Cubic AgCr4NiS8 from first principles

AgCr4NiS8 was built from InCr4NiSe8 (F-43m; itself a constructed crystal) by replacing In by Ag, then replacing Se by S.

Our DFT code relaxed the cell in PBEsol, with our DFT code's soft PAW datasets, plane waves to 420 eV, Gaussian smearing of 0.1 eV. That geometry also served for LDA (VASP). A copy was also relaxed with the machine-learned potential PET-OMat-S.

Computing times, on virtual CPUs of a shared AMD EPYC server
Method | k-points | One run
PBEsol (our DFT code) | 6×6×6 | 92 s on 1 CPU
LDA (VASP) | 6×6×6 | not given
OFR2 (VASP) | 6×6×6 | not given
r2SCAN (our DFT code) | 6×6×6 | 1.9 min on 1 CPU
HSE06 (VASP) | 3×3×3 | not given
PET-OMat-S | n/a | 1 s on 1 CPU
PBEsol+DMFT (w2dynamics) | 6×6×6 | not given
One run is the wall time to compute the 14-atom cell from scratch, at fixed geometry with those k-points, plus any analysis of its bands, orbitals and charges, which differs between methods. DMFT's k-points and times are for primitive cells, which can have fewer atoms, and one run covers its bands and all the iterations of its loop.

The formation energy's elemental references include the S8 molecule. The density of states is a broadened average over interpolated bands, and can be 20% or more from the value at the Fermi level itself. Bulk AgCr4NiS8 was computed with parallel spins. At its relaxed geometry under PBEsol, one antiparallel start ends about 60 meV per magnetic atom higher, and no other order was tried.

The crystal is cubic, F-43m (No. 216), with a = 9.739 Å. Its sites are Cr 16e (0.129, 0.129, 0.629); Ni 4a (0, 0, 0); S 16e (0.110, 0.110, 0.390), 16e (0.129, 0.129, 0.871); Ag 4c (1/4, 1/4, 1/4).

Property | Method and value
Formation energy (eV/atom) | PET-OMat-S gives −0.583
Spin moment per atom (μB) | LDA gives 0.64
Volume per atom (Å³) | PET-OMat-S gives 17.52
Bulk modulus (GPa) | PET-OMat-S gives 73
Density of states within 0.4 eV of E_F (states/eV per atom) | LDA gives 0.51

The hybrid HSE06 in our DFT code has no result, as its electronic state failed the program's own checks. The hybrid HSE12 in our DFT code has no result, as its electronic state failed the program's own checks. Dynamical mean-field theory (PBEsol+DMFT in w2dynamics; U = 4.5 eV and J = 0.7 eV on Cr d; U = 8.5 eV and J = 0.93 eV on Ni d; a static U of 3 eV on S p) describes the paramagnet at 600 K. Such results depend on U and J, and some true Mott insulators stay metals. The paramagnet is a bad metal, in which d electrons of Cr scatter too strongly to form quasiparticles, so it has no mass enhancement. It has unscreened d moments of up to 2.8 μB.

At 0 K, PBEsol finds no imaginary vibration at the zone centre.